Relaxed structures from a DFT study of the Frank partial of interstitial type in AlSb (F-43m)

They can include metastable forms and reference structures, such as a clean host or a free molecule. Learned potentials proposed many of the starting structures, and made any amorphous part.

A clean dipole's atoms and cell (156 Al and 156 Sb atoms), relaxed in r2SCAN:
312
Lattice="22.7202 -23.2662 -0.0115 22.6408 23.2662 -0.1743 0 0 8.7394" pbc="T T T"
Sb 26.351 -14.791 -0.052
Sb 26.47 6.715 -0.087
Sb 18.746 6.816 -0.052
Al 21.328 7.616 -0.071
Al 29.008 7.676 -0.119
Sb 21.393 10.306 -0.101
Sb 29.029 10.39 -0.148
Al 23.937 11.167 -0.124
Al 16.397 11.594 -0.076
Sb 16.409 14.26 -0.106
Al 28.886 -14.018 -0.039
Sb 28.884 -11.355 -0.03
Sb 21.353 -11.205 -0.038
Al 16.266 -10.67 -0.028
Al 31.454 -10.672 -0.025
Al 23.869 -10.287 -0.037
Sb 16.311 -7.977 -0.009
Sb 31.45 -7.998 -0.015
Sb 23.879 -7.604 -0.022
Al 34.05 -7.434 0.003
Al 18.764 -6.822 -0.018
Al 26.432 -6.754 -0.016
Sb 11.475 -5.219 -0.026
Sb 18.759 -4.102 -0.005
Sb 26.467 -4.057 0.003
Al 13.759 -3.693 0.014
Al 29.049 -3.241 0.019
Al 21.295 -3.142 -0.005
Sb 13.734 -0.932 0.029
Sb 21.245 -0.437 0.002
Al 16.104 0.421 0.005
Al 23.836 0.435 0.018
Sb 23.87 3.131 -0.032
Sb 16.038 3.24 0.001
Sb 31.708 3.159 -0.049
Al 26.461 4.013 -0.039
Al 18.645 4.088 -0.027
Sb 11.163 8.009 -0.007
Al 13.796 8.331 -0.03
Sb 13.802 11.036 -0.028
Sb 34.049 -4.725 0.071
Sb 29.048 -0.509 0.101
Al 31.64 0.328 0.222
Sb 9.99 -1.857 1.412
Al 35.702 1.601 1.41
Al 38.314 -1.256 1.823
Sb 38.304 1.335 1.791
Sb 40.753 -2.192 1.89
Al 43.031 2.248 1.865
Sb 35.414 4.176 1.948
Al 37.805 5.421 1.924
Sb 37.931 -5.376 2.024
Al 40.536 -4.813 1.991
Al 10.029 -4.45 2.042
Al 7.491 -1.158 2.034
Al 32.695 8.161 1.983
Sb 32.759 10.852 1.999
Al 27.734 11.239 2.036
Sb 20.207 13.936 2.05
Sb 27.763 13.928 2.009
Al 22.74 14.766 2.03
Al 30.22 15.02 1.984
Sb 22.758 17.431 1.996
Al 25.253 18.342 1.988
Al 22.849 21.935 1.956
Sb 22.85 -21.943 2.058
Sb 20.206 -18.365 2.097
Al 22.672 -17.422 2.106
Sb 15.115 -15.206 2.124
Sb 30.102 -14.962 2.149
Sb 22.621 -14.758 2.128
Al 17.578 -14.107 2.131
Al 25.124 -13.867 2.13
Sb 17.584 -11.437 2.149
Sb 25.116 -11.196 2.147
Al 20.06 -10.366 2.148
Sb 7.604 -5.594 2.13
Al 12.151 -0.352 2.099
Sb 7.646 1.438 2.128
Al 5.101 2.238 2.074
Al 30.364 4.061 2.127
Sb 12.189 4.353 2.108
Sb 4.849 4.889 2.124
Sb 22.61 6.711 2.117
Sb 30.319 6.816 2.067
Al 25.172 7.593 2.097
Al 17.549 7.867 2.131
Sb 25.213 10.284 2.062
Sb 17.594 10.562 2.109
Al 20.168 11.268 2.083
Al 15.185 15.246 2.08
Sb 32.679 -11.655 2.157
Al 12.53 -11.15 2.183
Al 27.66 -10.387 2.151
Sb 12.611 -8.47 2.213
Sb 35.282 -8.483 2.174
Sb 20.069 -7.671 2.162
Sb 27.673 -7.705 2.167
Al 15.012 -7.188 2.178
Al 30.247 -6.97 2.173
Al 22.595 -6.72 2.164
Sb 15.031 -4.476 2.213
Sb 30.278 -4.26 2.198
Sb 22.606 -4.025 2.176
Al 17.451 -3.241 2.186
Al 25.172 -3.151 2.188
Sb 2.678 -2.254 2.158
Sb 17.367 -0.487 2.214
Sb 25.164 -0.453 2.209
Al 19.938 0.453 2.199
Sb 27.789 3.131 2.152
Sb 19.952 3.166 2.163
Al 22.554 4.017 2.153
Al 14.859 4.443 2.163
Al 7.367 5.657 2.164
Sb 14.965 7.2 2.152
Al 9.945 8.959 2.18
Al 12.578 12.088 2.165
Al 32.879 -3.597 2.283
Al 27.745 0.419 2.261
Sb 32.829 -0.833 2.464
Sb 11.677 1.906 3.349
Al 35.109 0.148 3.585
Sb 36.922 -1.81 4.006
Al 39.433 2.214 3.99
Al 41.913 -1.309 4.085
Sb 41.9 1.326 4.055
Sb 39.158 4.813 4.111
Al 36.42 8.696 4.146
Sb 21.644 21.022 4.122
Al 24.037 -21.013 4.224
Al 36.689 -4.413 4.208
Sb 3.785 1.325 4.197
Al 34.004 4.715 4.157
Sb 34.004 7.417 4.154
Sb 29.032 10.401 4.222
Al 23.939 11.17 4.246
Al 31.459 11.619 4.184
Sb 23.983 13.852 4.214
Al 26.494 14.783 4.196
Al 18.992 14.887 4.233
Sb 19.023 17.528 4.192
Sb 26.512 17.455 4.167
Al 21.543 18.36 4.176
Sb 23.882 -18.344 4.283
Al 18.979 -17.496 4.287
Al 26.359 -17.445 4.285
Sb 18.895 -14.856 4.315
Sb 26.348 -14.788 4.31
Al 28.879 -14 4.318
Al 21.373 -13.874 4.316
Sb 13.855 -11.902 4.337
Sb 28.882 -11.341 4.334
Sb 21.349 -11.202 4.333
Al 16.277 -10.671 4.337
Al 31.455 -10.672 4.342
Al 23.868 -10.287 4.335
Sb 23.876 -7.603 4.35
Al 6.345 -4.808 4.328
Sb 6.494 -2.161 4.303
Al 3.954 -1.319 4.298
Sb 23.879 3.133 4.339
Sb 15.984 3.212 4.338
Sb 31.706 3.155 4.32
Al 26.467 4.017 4.332
Al 18.608 4.072 4.335
Sb 8.586 4.727 4.341
Al 11.12 5.412 4.327
Sb 26.474 6.719 4.283
Sb 18.736 6.806 4.317
Al 21.322 7.612 4.3
Al 29.011 7.683 4.251
Al 13.806 8.343 4.341
Sb 21.393 10.305 4.269
Sb 13.81 11.045 4.346
Al 16.403 11.599 4.295
Sb 16.408 14.263 4.265
Sb 8.881 -8.961 4.355
Sb 16.322 -7.974 4.355
Sb 31.452 -7.998 4.353
Al 11.263 -7.652 4.351
Al 34.052 -7.433 4.372
Al 18.775 -6.824 4.35
Al 26.43 -6.757 4.356
Sb 11.276 -4.933 4.352
Sb 34.052 -4.724 4.44
Sb 18.773 -4.104 4.363
Sb 26.464 -4.059 4.374
Al 13.706 -3.714 4.404
Al 29.047 -3.242 4.389
Al 21.306 -3.143 4.364
Sb 13.501 -1.024 4.389
Sb 21.276 -0.439 4.373
Al 15.937 0.374 4.368
Al 23.856 0.438 4.388
Al 9.113 2.115 4.382
Sb 11.176 8.031 4.37
Sb 29.042 -0.509 4.471
Al 31.635 0.326 4.591
Al 35.682 1.598 5.769
Al 38.308 -1.259 6.201
Sb 38.283 1.333 6.162
Al 43.075 2.245 6.237
Sb 40.748 -2.192 6.276
Sb 7.322 1.382 6.322
Sb 35.41 4.174 6.321
Al 37.801 5.421 6.305
Al 32.696 8.158 6.347
Al 25.26 18.345 6.343
Al 22.858 21.943 6.281
Sb 22.91 -21.932 6.437
Sb 37.929 -5.374 6.395
Al 40.533 -4.813 6.364
Sb 2.686 -2.249 6.449
Al 4.861 2.25 6.413
Sb 30.319 6.815 6.436
Sb 25.213 10.284 6.432
Sb 32.761 10.848 6.358
Al 27.734 11.24 6.407
Sb 20.205 13.931 6.417
Sb 27.763 13.928 6.386
Al 22.739 14.764 6.395
Al 30.216 15.029 6.374
Sb 22.763 17.429 6.357
Sb 20.215 -18.369 6.467
Al 22.681 -17.426 6.473
Sb 15.111 -15.205 6.511
Sb 30.089 -14.938 6.5
Sb 22.626 -14.761 6.496
Al 17.574 -14.104 6.502
Al 25.13 -13.872 6.501
Sb 32.678 -11.649 6.528
Sb 17.581 -11.433 6.524
Al 12.531 -11.155 6.498
Sb 25.119 -11.2 6.517
Al 20.058 -10.365 6.521
Al 27.663 -10.392 6.525
Sb 12.614 -8.475 6.484
Sb 35.281 -8.48 6.545
Sb 20.068 -7.671 6.537
Sb 27.675 -7.709 6.538
Al 15.017 -7.201 6.543
Al 30.248 -6.97 6.541
Al 22.594 -6.719 6.537
Sb 7.587 -5.582 6.548
Al 17.455 -3.24 6.544
Sb 17.363 -0.485 6.528
Al 19.935 0.454 6.539
Sb 27.79 3.13 6.523
Sb 19.945 3.168 6.521
Al 22.549 4.017 6.517
Al 30.366 4.06 6.496
Sb 12.231 4.314 6.544
Al 14.907 4.392 6.546
Sb 4.826 4.904 6.479
Al 7.344 5.688 6.476
Sb 22.611 6.711 6.485
Sb 14.945 7.168 6.523
Al 25.173 7.593 6.465
Al 17.535 7.85 6.501
Al 9.939 8.967 6.549
Sb 17.587 10.55 6.48
Al 20.163 11.262 6.452
Al 12.577 12.091 6.535
Al 15.184 15.248 6.451
Sb 15.046 -4.492 6.564
Sb 30.28 -4.26 6.567
Sb 22.605 -4.024 6.551
Al 25.171 -3.15 6.56
Al 7.458 -1.194 6.594
Sb 25.164 -0.452 6.586
Al 27.744 0.419 6.635
Al 10.015 -4.45 6.65
Al 32.881 -3.596 6.652
Al 12.198 -0.36 6.672
Sb 32.833 -0.83 6.832
Sb 10.803 1.897 6.812
Sb 9.977 -1.847 7.257
Al 35.107 0.152 7.97
Al 39.437 2.204 8.347
Sb 36.912 -1.811 8.38
Sb 41.904 1.319 8.406
Al 41.956 -1.316 8.452
Al 8.662 2.147 8.492
Al 34.004 4.723 8.529
Sb 39.167 4.801 8.477
Sb 34.002 7.429 8.525
Al 36.405 8.737 8.518
Sb 26.463 17.435 8.54
Al 21.558 18.361 8.541
Sb 21.701 21.023 8.486
Al 24.051 -20.995 8.644
Al 36.686 -4.415 8.58
Al 31.46 11.593 8.551
Sb 23.97 13.846 8.584
Al 26.477 14.77 8.566
Al 18.994 14.887 8.601
Sb 19.032 17.529 8.56
Sb 23.887 -18.33 8.662
Al 18.981 -17.495 8.652
Al 26.374 -17.448 8.668
Sb 18.896 -14.855 8.682
Al 21.375 -13.877 8.682
Sb 13.817 -11.847 8.709
Sb 8.893 -9.001 8.72
Al 11.353 -7.86 8.717
Al 6.27 -4.81 8.715
Sb 6.203 -2.163 8.7
Al 3.744 -1.292 8.674
Sb 3.803 1.354 8.665
Sb 8.488 4.776 8.669
Al 11.031 5.388 8.669
